Relaxed point defects in WBa2MoO8 (I-4)

Each is one defect in a periodic cell, named by the atoms that it adds and removes. Nearby atoms may have rearranged, and its site needn't be the most stable one. Unless it was free, the lattice is the bulk crystal's, which may come from another functional.

La in place of one Ba atom (Ba9LaMo5O40W5, charge -1, atomic moments summing to 1.8 μB), loosely relaxed in r2SCAN:
60
Lattice="8.4444 2.8148 -6.3626 -2.8148 8.4444 -6.3626 8.4444 2.8148 6.3626" pbc="T T T"
O 6.946 9.218 -10.538
Mo 5.689 8.405 -9.555
Ba 8.474 11.307 -9.564
O 6.5 7.01 -8.693
O 4.946 9.681 -8.534
O 9.125 7.036 -7.489
O 3.533 7.146 -7.363
O 2.098 9.748 -7.364
O 7.754 9.712 -7.428
W 8.461 8.378 -6.479
Ba 5.585 5.603 -6.403
W 2.815 8.447 -6.368
Ba 11.262 11.263 -6.38
Ba 5.656 11.215 -6.335
O 9.736 3.551 -5.457
O 7.157 7.71 -5.457
O 9.793 9.03 -5.486
O 12.731 13.492 -5.486
O 1.518 7.728 -5.369
O 4.113 9.166 -5.369
O 7.128 4.969 -4.172
O 4.068 6.306 -4.19
O 9.761 6.294 -4.172
O 7.135 10.486 -4.177
O 12.792 10.54 -4.176
O 9.728 11.984 -4.176
O 1.372 4.759 -4.045
Ba 5.675 2.793 -3.17
Mo 2.774 5.566 -3.185
Mo 8.444 5.631 -3.187
Ba 5.601 8.402 -3.202
Ba 11.221 8.468 -3.172
Mo 8.389 11.302 -3.192
O 3.584 4.302 -2.202
O 9.106 4.313 -2.202
O 2.091 6.905 -2.201
O 7.784 6.95 -2.202
O 13.307 6.962 -2.207
O 3.543 9.98 -2.204
O 9.134 10.027 -2.171
O 16.212 7.044 -1.124
O 6.324 9.995 -1.069
O 6.373 4.347 -0.915
O 11.84 4.287 -0.881
O 10.52 6.917 -0.912
O 5.047 6.974 -0.883
Ba 2.863 2.841 -0.033
Ba 8.42 8.494 0.026
W 5.703 5.646 0.111
W 11.189 5.618 0.113
O 4.373 4.935 1.061
O 9.85 4.947 1.124
O 7.042 6.319 1.12
O 12.524 6.325 1.061
O 4.373 2.136 2.175
O 7.085 3.69 2.324
Mo 5.673 2.879 3.174
La 8.443 5.629 3.177
O 10.391 4.248 4.035
W 8.433 2.884 6.245
